Relaxed structures from a DFT study of Bi on Ge's site at the extrinsic stacking fault on (111) in Ge (Fd-3m)

They can include metastable forms, forms that only their symmetry keeps from distorting, and reference structures, such as a clean host or a free molecule. Many lattices were held, and may come from another functional. Learned potentials proposed many of the starting structures, and made any amorphous part.

A periodic cell with the fault and a point defect at one site (1 Bi and 167 Ge atoms), relaxed in r2SCAN:
168
Lattice="12.0491 -6.9566 0 0 13.9131 0 0 0 22.9983" pbc="T T T"
Ge 10.036 -3.476 2.428
Ge 0 -0.001 2.432
Ge 4.018 -0.001 2.438
Ge 8.035 -0.001 2.431
Ge 12.045 0.002 2.428
Ge 2.009 3.477 2.438
Ge 6.026 3.477 2.438
Ge 10.048 3.481 2.428
Ge 4.018 6.957 2.431
Ge 8.039 6.959 2.428
Ge 2.009 10.428 2.428
Ge 6.026 10.428 2.428
Ge 12.043 -4.636 3.238
Ge 6.028 -1.168 3.238
Ge 10.042 -1.16 3.249
Ge 8.042 2.32 3.238
Ge 2.004 5.801 3.238
Ge 6.031 5.801 3.238
Ge 10.042 5.797 3.249
Ge 4.017 9.274 3.249
Ge 2.008 12.745 3.238
Ge 8.033 -4.638 3.25
Ge 4.018 2.318 3.264
Ge 0.001 9.274 3.25
Ge 8.033 -4.639 5.709
Ge 12.032 -4.633 5.692
Ge 6.03 -1.179 5.691
Ge 10.04 -1.159 5.708
Ge 4.018 2.318 5.733
Ge 8.052 2.323 5.691
Ge 1.996 5.809 5.691
Ge 6.039 5.81 5.691
Ge 10.043 5.798 5.708
Ge 0.001 9.275 5.709
Ge 4.017 9.272 5.708
Ge 2.004 12.734 5.691
Ge 4.018 -2.321 6.522
Ge 8.038 -2.323 6.532
Ge 1.982 1.143 6.479
Ge 6.053 1.142 6.48
Ge 10.046 1.156 6.532
Ge 0 4.637 6.523
Ge 8.034 4.637 6.523
Ge 12.046 4.635 6.531
Ge 4.018 4.668 6.479
Ge 2.008 8.119 6.531
Ge 6.025 8.12 6.531
Ge 10.038 8.113 6.531
Ge 1.812 1.045 8.939
Ge 6.221 1.045 8.939
Ge 4.016 4.864 8.938
Ge 8.054 -2.34 9.013
Ge 12.045 -2.317 9.004
Ge 10.068 1.15 9.013
Ge 8.038 4.639 9.004
Ge 12.029 4.618 9.012
Ge 2.002 8.142 9.012
Ge 6.031 8.142 9.012
Ge 10.015 8.106 9.013
Ge 4.017 11.587 9.003
Ge 10.042 -1.161 9.843
Bi 4.016 2.319 9.841
Ge 10.041 5.796 9.844
Ge 0.001 9.275 9.845
Ge 4.017 9.275 9.844
Ge 8.033 9.274 9.845
Ge 11.992 -4.626 9.851
Ge 6.043 -1.217 9.85
Ge 8.091 2.33 9.85
Ge 1.969 5.84 9.852
Ge 6.064 5.839 9.852
Ge 1.991 12.697 9.851
Ge 8.033 -4.638 12.298
Ge 12.04 -4.646 12.304
Ge 6.036 -1.164 12.304
Ge 10.047 -1.163 12.297
Ge 8.042 2.31 12.304
Ge 2.01 5.808 12.305
Ge 6.022 5.808 12.305
Ge 10.036 5.794 12.297
Ge 0 9.275 12.298
Ge 4.016 9.281 12.297
Ge 1.997 12.749 12.304
Ge 4.017 2.318 12.533
Ge 10.037 -3.479 13.124
Ge 8.041 -0.005 13.126
Ge 12.047 0.002 13.124
Ge 10.045 3.478 13.124
Ge 4.016 6.965 13.127
Ge 8.035 6.959 13.124
Ge 12.042 6.952 13.127
Ge 2.007 10.431 13.124
Ge 6.026 10.431 13.124
Ge 4.017 -0.049 13.159
Ge 1.967 3.501 13.159
Ge 6.067 3.502 13.16
Ge 10.039 -3.477 15.604
Ge 0.001 0 15.608
Ge 4.017 -0.017 15.634
Ge 8.033 -0.001 15.607
Ge 12.046 0.001 15.605
Ge 1.994 3.487 15.634
Ge 6.039 3.486 15.635
Ge 10.043 3.479 15.604
Ge 4.017 6.956 15.608
Ge 8.036 6.957 15.605
Ge 2.009 10.432 15.604
Ge 6.025 10.432 15.605
Ge 8.033 -4.639 16.422
Ge 12.039 -4.64 16.433
Ge 6.032 -1.167 16.433
Ge 10.041 -1.16 16.424
Ge 4.016 2.319 16.42
Ge 8.043 2.316 16.433
Ge 2.005 5.807 16.433
Ge 6.028 5.807 16.433
Ge 10.041 5.796 16.424
Ge 0 9.276 16.422
Ge 4.017 9.275 16.424
Ge 2.002 12.746 16.433
Ge 8.033 -4.638 18.88
Ge 12.046 -4.64 18.888
Ge 6.028 -1.162 18.888
Ge 10.042 -1.16 18.882
Ge 4.017 2.319 18.88
Ge 8.036 2.317 18.887
Ge 2.008 5.801 18.888
Ge 6.025 5.8 18.888
Ge 10.041 5.796 18.882
Ge 0 9.275 18.88
Ge 4.017 9.276 18.882
Ge 2.005 12.752 18.888
Ge 4.017 -2.319 19.699
Ge 8.035 -2.321 19.698
Ge 2.009 1.159 19.698
Ge 6.024 1.159 19.698
Ge 10.044 1.158 19.699
Ge 0 4.637 19.699
Ge 4.017 4.637 19.698
Ge 8.033 4.637 19.699
Ge 12.047 4.636 19.699
Ge 2.008 8.119 19.699
Ge 6.025 8.118 19.698
Ge 10.039 8.114 19.699
Ge 10.041 -5.798 22.155
Ge 4.017 -2.319 22.158
Ge 8.034 -2.32 22.155
Ge 2.009 1.159 22.156
Ge 6.025 1.159 22.156
Ge 10.042 1.159 22.155
Ge 0.002 4.636 22.157
Ge 4.017 4.637 22.156
Ge 8.033 4.637 22.158
Ge 2.009 8.115 22.155
Ge 6.026 8.115 22.155
Ge 0.001 11.593 22.155
Ge 10.04 -3.478 22.97
Ge 0 -0.001 22.971
Ge 4.017 0.001 22.976
Ge 8.034 -0.001 22.971
Ge 2.011 3.477 22.976
Ge 6.024 3.476 22.976
Ge 10.043 3.478 22.97
Ge 0 6.957 22.97
Ge 4.017 6.956 22.971
Ge 8.035 6.957 22.97
Ge 2.009 10.432 22.97
Ge 6.026 10.432 22.97

A periodic cell with the fault and a point defect at one site (1 Bi and 167 Ge atoms), relaxed in r2SCAN:
168
Lattice="12.0491 -6.9566 0 0 13.9131 0 0 0 22.9983" pbc="T T T"
Ge 10.027 -3.471 2.414
Ge 4.02 -0.002 2.43
Ge 8.032 0.001 2.434
Ge 2.008 3.482 2.429
Ge 6.038 3.486 2.416
Ge 10.043 3.477 2.434
Ge -0.001 6.955 2.434
Ge 4.018 6.955 2.434
Ge 8.033 6.957 2.434
Ge 12.046 6.955 2.43
Ge 2.008 10.419 2.416
Ge 6.023 10.434 2.434
Ge 8.031 -4.637 3.249
Ge 12.034 -4.628 3.219
Ge 10.04 -1.159 3.249
Ge 4.032 2.328 3.219
Ge 8.034 2.319 3.25
Ge 6.026 5.798 3.249
Ge 0 9.273 3.25
Ge 4.017 9.273 3.25
Ge 2.009 12.736 3.22
Ge 6.026 -1.161 3.251
Ge 2.008 5.798 3.25
Ge 10.04 5.796 3.251
Ge 8.028 -4.636 5.708
Ge 12.01 -4.616 5.673
Ge 6.029 -1.162 5.709
Ge 10.036 -1.157 5.708
Ge 4.056 2.341 5.672
Ge 8.037 2.321 5.708
Ge 2.008 5.801 5.709
Ge 6.029 5.8 5.708
Ge 10.036 5.794 5.709
Ge -0.001 9.27 5.709
Ge 4.016 9.27 5.708
Ge 2.008 12.707 5.673
Ge 2.009 1.159 6.294
Ge 8.034 -2.32 6.535
Ge 6.033 1.156 6.529
Ge 10.04 1.158 6.533
Ge -0.001 4.646 6.528
Ge 4.017 4.647 6.529
Ge 8.031 4.637 6.536
Ge 12.041 4.632 6.529
Ge 2.007 8.117 6.535
Ge 6.024 8.116 6.532
Ge 10.033 8.111 6.528
Ge 4.024 11.588 6.529
Ge 8.029 -2.318 9.015
Ge 12.028 -2.265 9.01
Bi 2.008 1.159 9.013
Ge 6.084 1.15 9.011
Ge 10.042 1.158 9.014
Ge 8.036 4.639 9.016
Ge 12.013 4.591 9.011
Ge 4.038 4.692 9.011
Ge 2.008 8.111 9.016
Ge 6.026 8.115 9.013
Ge 9.983 8.106 9.01
Ge 4.053 11.547 9.011
Ge 10.017 -1.141 9.849
Ge 8.063 2.329 9.849
Ge 12.044 2.287 9.85
Ge 6.049 5.816 9.849
Ge 4.022 9.243 9.849
Ge 8.004 9.286 9.849
Ge 11.855 -4.527 9.921
Ge 6.027 -1.162 9.854
Ge 4.212 2.431 9.921
Ge 2.008 5.799 9.854
Ge 10.039 5.795 9.854
Ge 2.009 12.528 9.921
Ge 8.031 -4.637 12.302
Ge 6.034 -1.165 12.305
Ge 10.04 -1.159 12.302
Ge 8.036 2.319 12.302
Ge 2.009 5.806 12.304
Ge 6.027 5.798 12.302
Ge 10.034 5.792 12.305
Ge 0 9.272 12.302
Ge 4.018 9.272 12.302
Ge 12.032 -4.628 12.354
Ge 4.038 2.329 12.354
Ge 2.01 12.73 12.354
Ge 10.021 -3.467 13.149
Ge 4.029 -0.007 13.124
Ge 8.036 0.003 13.124
Ge 12.046 -0.001 13.124
Ge 2.01 3.49 13.124
Ge 10.044 3.474 13.124
Ge 12.04 6.949 13.124
Ge 4.021 6.956 13.124
Ge 8.031 6.96 13.124
Ge 2.009 10.409 13.15
Ge 6.024 10.43 13.125
Ge 6.047 3.49 13.15
Ge 10.034 -3.474 15.624
Ge 0.001 -0.001 15.606
Ge 4.018 -0.001 15.606
Ge 8.033 0.001 15.605
Ge 2.009 3.478 15.606
Ge 6.035 3.483 15.624
Ge 10.044 3.477 15.605
Ge 0 6.955 15.605
Ge 4.019 6.954 15.605
Ge 8.035 6.957 15.604
Ge 2.009 10.423 15.624
Ge 6.024 10.434 15.605
Ge 6.026 -1.16 16.42
Ge 10.04 -1.155 16.428
Ge -0.001 2.319 16.421
Ge 4.02 2.319 16.421
Ge 8.039 2.317 16.429
Ge 12.046 2.314 16.429
Ge 2.009 5.797 16.42
Ge 6.028 5.802 16.429
Ge 10.041 5.796 16.42
Ge 4.022 9.27 16.429
Ge 8.029 9.273 16.428
Ge 2.01 12.75 16.421
Ge 2.009 -1.16 18.879
Ge 6.024 -1.16 18.876
Ge 10.041 -1.157 18.884
Ge 0.001 2.318 18.879
Ge 4.017 2.318 18.879
Ge 8.036 2.317 18.884
Ge 12.047 2.317 18.885
Ge 2.009 5.796 18.876
Ge 6.026 5.799 18.884
Ge 10.042 5.797 18.876
Ge 4.02 9.273 18.884
Ge 8.03 9.274 18.884
Ge 10.041 -5.798 19.693
Ge 4.017 -2.32 19.693
Ge 8.031 -2.318 19.691
Ge 2.009 1.159 19.696
Ge 6.025 1.158 19.694
Ge 10.042 1.159 19.704
Ge 0.001 4.637 19.693
Ge 4.016 4.638 19.693
Ge 8.035 4.638 19.693
Ge 2.009 8.113 19.692
Ge 6.025 8.115 19.704
Ge 0 11.594 19.694
Ge 8.028 -2.316 22.148
Ge 8.038 4.64 22.149
Ge 2.008 8.11 22.149
Ge 10.04 -5.798 22.151
Ge 4.017 -2.32 22.151
Ge 2.008 1.159 22.155
Ge 6.026 1.159 22.152
Ge 10.041 1.159 22.16
Ge -0.001 4.639 22.151
Ge 4.017 4.638 22.151
Ge 6.025 8.115 22.16
Ge 0 11.593 22.152
Ge 6.024 -3.478 22.973
Ge 10.036 -3.476 22.958
Ge -0.001 -0.001 22.97
Ge 4.017 -0.001 22.969
Ge 8.032 0 22.973
Ge 2.008 3.479 22.969
Ge 6.03 3.481 22.96
Ge 10.042 3.479 22.974
Ge 0.001 6.955 22.973
Ge 4.016 6.955 22.973
Ge 8.034 6.956 22.973
Ge 2.009 10.428 22.96

A periodic cell with the fault and a point defect at one site (1 Bi and 167 Ge atoms), relaxed in r2SCAN:
168
Lattice="12.0491 -6.9566 0 0 13.9131 0 0 0 22.9983" pbc="T T T"
Ge 10.021 -3.467 2.405
Ge 4.029 -0.007 2.429
Ge 8.035 0.002 2.429
Ge 12.047 0 2.43
Ge 2.01 3.491 2.429
Ge 6.048 3.491 2.404
Ge 10.043 3.475 2.429
Ge 12.039 6.949 2.43
Ge 4.02 6.956 2.429
Ge 8.032 6.959 2.43
Ge 2.009 10.409 2.404
Ge 6.024 10.432 2.43
Ge 12.031 -4.627 3.198
Ge 6.034 -1.164 3.249
Ge 4.038 2.33 3.197
Ge 2.009 5.806 3.25
Ge 10.034 5.792 3.25
Ge 2.01 12.73 3.198
Ge 8.031 -4.637 3.251
Ge 10.04 -1.158 3.251
Ge 8.036 2.319 3.25
Ge 6.027 5.799 3.25
Ge 0 9.272 3.251
Ge 4.019 9.272 3.25
Ge 11.855 -4.526 5.638
Ge 4.212 2.431 5.637
Ge 2.009 12.528 5.638
Ge 6.028 -1.161 5.706
Ge 10.017 -1.14 5.71
Ge 8.063 2.329 5.71
Ge 12.044 2.288 5.71
Ge 2.008 5.8 5.707
Ge 6.048 5.818 5.71
Ge 10.038 5.795 5.707
Ge 4.022 9.244 5.71
Ge 8.004 9.286 5.71
Ge 8.03 -2.317 6.544
Ge 12.028 -2.265 6.55
Bi 2.009 1.16 6.544
Ge 6.084 1.151 6.549
Ge 10.041 1.159 6.544
Ge 8.035 4.639 6.543
Ge 12.013 4.591 6.549
Ge 4.039 4.692 6.549
Ge 2.008 8.113 6.543
Ge 6.025 8.116 6.544
Ge 9.983 8.107 6.55
Ge 4.053 11.547 6.548
Ge 4.024 -2.324 9.029
Ge 8.035 -2.32 9.024
Ge 6.033 1.156 9.03
Ge 10.04 1.159 9.025
Ge -0.001 4.646 9.03
Ge 4.018 4.648 9.03
Ge 8.03 4.637 9.024
Ge 12.041 4.631 9.03
Ge 2.008 8.118 9.024
Ge 6.025 8.117 9.025
Ge 10.033 8.112 9.031
Ge 2.009 1.159 9.264
Ge 6.029 -1.162 9.85
Ge 8.029 -4.636 9.851
Ge 12.01 -4.616 9.886
Ge 10.037 -1.157 9.851
Ge 4.056 2.342 9.885
Ge 8.037 2.322 9.85
Ge 2.008 5.803 9.851
Ge 6.028 5.801 9.851
Ge 10.036 5.794 9.851
Ge -0.001 9.27 9.851
Ge 4.016 9.27 9.85
Ge 2.008 12.707 9.885
Ge 8.032 -4.637 12.303
Ge 12.035 -4.63 12.332
Ge 6.026 -1.16 12.303
Ge 10.04 -1.159 12.303
Ge 4.031 2.327 12.331
Ge 8.034 2.319 12.303
Ge 2.009 5.799 12.303
Ge 6.026 5.798 12.303
Ge 10.039 5.795 12.303
Ge 0 9.273 12.303
Ge 4.017 9.274 12.303
Ge 2.008 12.736 12.332
Ge 10.028 -3.471 13.138
Ge 4.02 -0.002 13.122
Ge 8.034 0.001 13.12
Ge 2.009 3.482 13.123
Ge 6.038 3.486 13.138
Ge 10.042 3.476 13.12
Ge -0.001 6.956 13.12
Ge 4.018 6.957 13.12
Ge 8.033 6.958 13.12
Ge 12.046 6.954 13.123
Ge 2.008 10.419 13.137
Ge 6.024 10.434 13.12
Ge 6.025 -3.479 15.6
Ge 10.036 -3.476 15.613
Ge 0 -0.001 15.602
Ge 4.017 -0.001 15.601
Ge 8.033 0 15.6
Ge 2.008 3.479 15.602
Ge 6.03 3.48 15.613
Ge 10.041 3.477 15.6
Ge 0 6.956 15.601
Ge 4.017 6.956 15.6
Ge 8.033 6.957 15.601
Ge 2.009 10.428 15.613
Ge 2.009 -1.161 16.418
Ge 6.025 -1.16 16.415
Ge 10.041 -1.157 16.422
Ge 0 2.319 16.418
Ge 4.017 2.318 16.418
Ge 8.036 2.316 16.421
Ge 12.047 2.317 16.422
Ge 2.009 5.797 16.415
Ge 6.025 5.8 16.422
Ge 10.041 5.796 16.416
Ge 4.02 9.273 16.422
Ge 8.03 9.273 16.423
Ge 2.009 -1.16 18.875
Ge 6.025 -1.16 18.871
Ge 10.042 -1.158 18.878
Ge 0.001 2.318 18.876
Ge 4.017 2.318 18.875
Ge 8.035 2.317 18.878
Ge 12.048 2.317 18.878
Ge 2.009 5.796 18.871
Ge 6.025 5.799 18.878
Ge 10.043 5.797 18.871
Ge 4.019 9.274 18.878
Ge 8.032 9.274 18.879
Ge 10.042 -5.799 19.69
Ge 4.018 -2.318 19.689
Ge 8.031 -2.318 19.686
Ge 2.009 1.159 19.692
Ge 6.025 1.158 19.689
Ge 10.041 1.159 19.697
Ge 0.002 4.637 19.69
Ge 4.016 4.637 19.689
Ge 8.036 4.639 19.685
Ge 2.009 8.113 19.685
Ge 6.025 8.115 19.697
Ge 0 11.595 19.69
Ge 10.041 -5.797 22.148
Ge 8.026 -2.315 22.142
Ge 6.027 1.16 22.147
Ge 0 4.638 22.148
Ge 4.019 4.639 22.147
Ge 8.042 4.642 22.141
Ge 2.009 8.107 22.141
Ge 0 11.592 22.148
Ge 4.018 11.592 22.147
Ge 2.009 1.159 22.152
Ge 10.042 1.159 22.154
Ge 6.026 8.115 22.154
Ge 6.035 3.483 22.949
Ge 2.009 10.424 22.95
Ge 6.025 -3.478 22.969
Ge 10.033 -3.474 22.95
Ge 0 -0.001 22.967
Ge 4.019 -0.001 22.966
Ge 8.032 0 22.968
Ge 2.01 3.478 22.966
Ge 10.043 3.478 22.969
Ge 0.001 6.955 22.969
Ge 4.017 6.955 22.968
Ge 8.035 6.957 22.969

A periodic cell with the fault and a point defect at one site (1 Bi and 167 Ge atoms), relaxed in r2SCAN:
168
Lattice="12.0491 -6.9566 0 0 13.9131 0 0 0 22.9983" pbc="T T T"
Ge 10.038 -3.477 2.429
Ge 4.017 -0.049 2.392
Ge 8.042 -0.005 2.428
Ge 12.047 0.002 2.429
Ge 1.967 3.503 2.392
Ge 6.067 3.502 2.392
Ge 10.045 3.48 2.429
Ge 4.017 6.967 2.428
Ge 8.036 6.959 2.429
Ge 12.041 6.952 2.428
Ge 2.008 10.431 2.429
Ge 6.026 10.431 2.429
Ge 4.017 2.319 3.01
Ge 12.041 -4.647 3.248
Ge 6.037 -1.163 3.248
Ge 8.042 2.31 3.248
Ge 2.012 5.809 3.248
Ge 6.022 5.809 3.248
Ge 1.997 12.75 3.248
Ge 8.033 -4.638 3.251
Ge 10.047 -1.162 3.257
Ge 10.037 5.794 3.257
Ge 0.001 9.275 3.251
Ge 4.017 9.281 3.257
Ge 8.034 -4.638 5.71
Ge 11.993 -4.626 5.708
Ge 6.044 -1.215 5.708
Ge 10.043 -1.16 5.716
Bi 4.017 2.319 5.71
Ge 8.091 2.33 5.708
Ge 1.97 5.841 5.707
Ge 6.064 5.841 5.708
Ge 10.041 5.796 5.716
Ge 0.001 9.276 5.71
Ge 4.017 9.277 5.716
Ge 1.99 12.699 5.707
Ge 8.054 -2.338 6.547
Ge 10.069 1.151 6.546
Ge 12.029 4.618 6.546
Ge 2.003 8.144 6.546
Ge 6.032 8.144 6.546
Ge 10.015 8.108 6.547
Ge 12.046 -2.317 6.555
Ge 1.816 1.048 6.619
Ge 6.219 1.047 6.619
Ge 8.037 4.64 6.555
Ge 4.017 4.861 6.619
Ge 4.017 11.59 6.555
Ge 4.018 -2.319 9.035
Ge 8.038 -2.323 9.028
Ge 10.047 1.158 9.027
Ge 0.001 4.638 9.035
Ge 8.034 4.638 9.035
Ge 12.046 4.634 9.028
Ge 2.008 8.122 9.028
Ge 6.027 8.122 9.027
Ge 10.036 8.114 9.028
Ge 1.983 1.145 9.08
Ge 6.051 1.145 9.08
Ge 4.017 4.668 9.08
Ge 4.017 2.319 9.828
Ge 8.034 -4.638 9.852
Ge 12.031 -4.631 9.867
Ge 6.03 -1.178 9.867
Ge 10.042 -1.159 9.85
Ge 8.052 2.325 9.867
Ge 1.995 5.81 9.867
Ge 6.04 5.81 9.867
Ge 10.043 5.797 9.85
Ge 0.001 9.275 9.852
Ge 4.018 9.275 9.85
Ge 2.005 12.735 9.867
Ge 8.033 -4.638 12.303
Ge 12.042 -4.634 12.314
Ge 6.026 -1.167 12.314
Ge 10.041 -1.159 12.303
Ge 4.017 2.319 12.29
Ge 8.041 2.322 12.314
Ge 2.002 5.802 12.314
Ge 6.032 5.802 12.314
Ge 10.042 5.797 12.303
Ge 0.001 9.275 12.303
Ge 4.017 9.275 12.303
Ge 2.008 12.746 12.314
Ge 10.036 -3.475 13.127
Ge 0 0 13.12
Ge 4.017 0 13.116
Ge 8.034 0 13.12
Ge 12.044 0.003 13.127
Ge 2.008 3.479 13.116
Ge 6.026 3.479 13.116
Ge 10.048 3.482 13.127
Ge 4.017 6.957 13.12
Ge 8.039 6.96 13.127
Ge 2.009 10.428 13.126
Ge 6.025 10.428 13.127
Ge 10.038 -3.477 15.604
Ge 0.001 0 15.597
Ge 4.016 0.001 15.597
Ge 8.032 0 15.598
Ge 12.047 0.001 15.604
Ge 2.01 3.477 15.597
Ge 6.023 3.477 15.597
Ge 10.043 3.48 15.604
Ge 4.017 6.956 15.598
Ge 8.035 6.958 15.604
Ge 2.008 10.432 15.604
Ge 6.025 10.432 15.604
Ge 8.033 -4.638 16.422
Ge 2.008 -1.16 16.413
Ge 6.025 -1.159 16.414
Ge 10.038 -1.158 16.417
Ge 0 2.319 16.414
Ge 4.016 2.319 16.417
Ge 8.033 2.319 16.414
Ge 2.008 5.797 16.414
Ge 6.025 5.797 16.414
Ge 10.044 5.799 16.417
Ge 0 9.275 16.422
Ge 4.016 9.272 16.417
Ge 8.033 -4.638 18.878
Ge 2.008 -1.161 18.871
Ge 6.024 -1.16 18.871
Ge 10.036 -1.157 18.871
Ge -0.001 2.319 18.871
Ge 4.016 2.319 18.874
Ge 8.033 2.319 18.871
Ge 2.007 5.797 18.871
Ge 6.025 5.797 18.871
Ge 10.046 5.8 18.871
Ge 0 9.275 18.878
Ge 4.016 9.269 18.871
Ge 10.042 -5.796 19.691
Ge 8.031 -2.319 19.691
Ge 12.044 -2.316 19.678
Ge 2.007 1.159 19.686
Ge 6.026 1.159 19.686
Ge 10.04 1.16 19.691
Ge 4.016 4.639 19.686
Ge 8.038 4.641 19.678
Ge 2.008 8.114 19.691
Ge 6.025 8.115 19.691
Ge 0.001 11.594 19.691
Ge 4.016 11.588 19.677
Ge 10.041 -5.795 22.149
Ge 8.031 -2.32 22.15
Ge 12.036 -2.311 22.132
Ge 2.005 1.157 22.145
Ge 6.028 1.157 22.145
Ge 10.041 1.161 22.15
Ge 4.017 4.642 22.145
Ge 8.046 4.645 22.131
Ge 2.007 8.115 22.149
Ge 6.026 8.115 22.149
Ge 0.002 11.593 22.149
Ge 4.017 11.579 22.131
Ge 4.017 -0.017 22.937
Ge 1.994 3.487 22.936
Ge 6.04 3.487 22.937
Ge 10.04 -3.477 22.967
Ge 8.035 -0.001 22.967
Ge 12.048 0.001 22.968
Ge 10.042 3.479 22.967
Ge 4.017 6.959 22.967
Ge 8.034 6.957 22.967
Ge 12.047 6.955 22.967
Ge 2.009 10.433 22.967
Ge 6.024 10.433 22.968

A periodic cell with the fault and a point defect at one site (1 Bi and 167 Ge atoms), relaxed in r2SCAN:
168
Lattice="12.0491 -6.9566 0 0 13.9131 0 0 0 22.9983" pbc="T T T"
Ge 6.027 -3.48 2.434
Ge 10.004 -3.435 2.429
Bi 0 0.001 2.437
Ge 4.074 0.01 2.43
Ge 8.034 -0.001 2.432
Ge 10.023 3.423 2.429
Ge 2.048 3.522 2.429
Ge 6.024 3.477 2.434
Ge 0.001 6.958 2.434
Ge 4.018 6.956 2.433
Ge 7.977 6.967 2.43
Ge 2.028 10.381 2.431
Ge 8.029 -4.635 3.272
Ge 2.202 -1.271 3.341
Ge 6.054 -1.169 3.265
Ge 10.037 -1.131 3.265
Ge 4.022 2.321 3.272
Ge 8.011 2.299 3.266
Ge 0.002 2.542 3.341
Ge 9.849 5.685 3.341
Ge 2.014 5.826 3.266
Ge 5.998 5.786 3.266
Ge 0.001 9.27 3.273
Ge 4.039 9.256 3.266
Ge 8.026 -4.634 5.728
Ge 6.027 -1.16 5.725
Ge 10.04 -1.158 5.724
Ge 4.025 2.324 5.728
Ge 8.032 2.317 5.725
Ge 2.009 5.799 5.725
Ge 6.023 5.796 5.725
Ge 0 9.265 5.729
Ge 4.018 9.273 5.725
Ge 2.03 -1.172 5.779
Ge 0 2.342 5.78
Ge 10.022 5.785 5.78
Ge 8.034 -2.316 6.548
Ge 2.021 1.165 6.549
Ge 6.027 1.156 6.548
Ge 10.037 1.158 6.548
Ge 4.015 4.641 6.548
Ge 2.012 8.115 6.549
Ge 6.023 8.113 6.548
Ge 10.03 -5.791 6.55
Ge 4.04 -2.332 6.574
Ge 8.011 4.625 6.573
Ge 0 4.663 6.573
Ge 0.001 11.58 6.55
Ge 10.04 -5.797 9.033
Ge 4.026 -2.324 9.048
Ge 8.034 -2.32 9.028
Ge 2.01 1.16 9.031
Ge 6.024 1.158 9.028
Ge 10.04 1.16 9.028
Ge 0 4.647 9.047
Ge 4.015 4.638 9.028
Ge 8.024 4.633 9.047
Ge 2.009 8.117 9.029
Ge 6.025 8.115 9.029
Ge 0 11.593 9.032
Ge 8.032 -4.637 9.847
Ge 2.011 -1.161 9.846
Ge 0.001 2.321 9.846
Ge 4.018 2.32 9.846
Ge 10.039 5.795 9.847
Ge 0 9.273 9.847
Ge 6.031 -1.158 9.852
Ge 10.037 -1.156 9.851
Ge 8.031 2.313 9.851
Ge 2.012 5.801 9.851
Ge 6.019 5.799 9.851
Ge 4.018 9.269 9.852
Ge 8.032 -4.638 12.298
Ge 2.008 -1.159 12.298
Ge 6.028 -1.157 12.3
Ge 10.038 -1.158 12.3
Ge 0 2.318 12.298
Ge 4.017 2.319 12.297
Ge 8.034 2.315 12.3
Ge 2.012 5.798 12.3
Ge 6.022 5.799 12.3
Ge 10.042 5.797 12.299
Ge 0 9.275 12.298
Ge 4.016 9.272 12.301
Ge 6.023 -3.477 13.111
Ge 10.041 -3.478 13.113
Ge 0 0 13.117
Ge 4.018 0 13.113
Ge 8.033 0 13.122
Ge 2.009 3.479 13.113
Ge 6.027 3.479 13.111
Ge 10.041 3.478 13.113
Ge 0 6.954 13.111
Ge 4.017 6.956 13.123
Ge 8.032 6.956 13.113
Ge 2.009 10.434 13.113
Ge 6.021 -3.476 15.588
Ge 10.04 -3.477 15.592
Ge 0.001 0 15.596
Ge 4.018 0 15.592
Ge 8.033 0 15.599
Ge 2.01 3.479 15.592
Ge 6.029 3.48 15.588
Ge 10.041 3.477 15.593
Ge 0.001 6.952 15.588
Ge 4.017 6.957 15.599
Ge 8.032 6.957 15.592
Ge 2.009 10.434 15.592
Ge 8.028 -4.635 16.401
Ge 2.01 -1.16 16.41
Ge 6.024 -1.16 16.412
Ge 10.042 -1.16 16.412
Ge 0.001 2.321 16.409
Ge 4.022 2.322 16.401
Ge 8.034 2.319 16.412
Ge 2.009 5.797 16.412
Ge 6.026 5.797 16.412
Ge 10.04 5.796 16.41
Ge 0.001 9.269 16.401
Ge 4.017 9.276 16.413
Ge 8.021 -4.631 18.853
Ge 2.013 -1.162 18.867
Ge 6.026 -1.159 18.87
Ge 10.041 -1.16 18.869
Ge 0.001 2.322 18.866
Ge 4.03 2.326 18.853
Ge 8.035 2.318 18.87
Ge 2.01 5.797 18.87
Ge 6.025 5.798 18.87
Ge 10.039 5.795 18.867
Ge 0.001 9.261 18.853
Ge 4.017 9.274 18.87
Ge 10.027 -5.788 19.656
Ge 4.02 -2.321 19.686
Ge 8.034 -2.318 19.686
Ge 2.024 1.167 19.657
Ge 6.027 1.159 19.686
Ge 10.042 1.158 19.686
Ge 0.001 4.64 19.685
Ge 4.018 4.638 19.686
Ge 8.032 4.636 19.686
Ge 2.01 8.115 19.686
Ge 6.025 8.116 19.686
Ge 0.001 11.577 19.656
Ge 10.003 -5.774 22.11
Ge 4.027 -2.324 22.145
Ge 8.032 -2.316 22.146
Ge 2.05 1.183 22.111
Ge 6.028 1.16 22.146
Ge 10.041 1.157 22.146
Ge 0.001 4.647 22.144
Ge 4.019 4.64 22.146
Ge 8.026 4.633 22.144
Ge 2.01 8.113 22.147
Ge 6.023 8.116 22.146
Ge 0.002 11.547 22.11
Ge 0.001 -0.001 22.736
Ge 6.032 -3.482 22.973
Ge 10.046 -3.468 22.966
Ge 4.026 -0.01 22.967
Ge 8.033 0 22.97
Ge 2.006 3.49 22.966
Ge 6.02 3.476 22.973
Ge 10.03 3.476 22.966
Ge 8.027 6.948 22.967
Ge 0.001 6.962 22.973
Ge 4.017 6.957 22.971
Ge 2.022 10.433 22.967
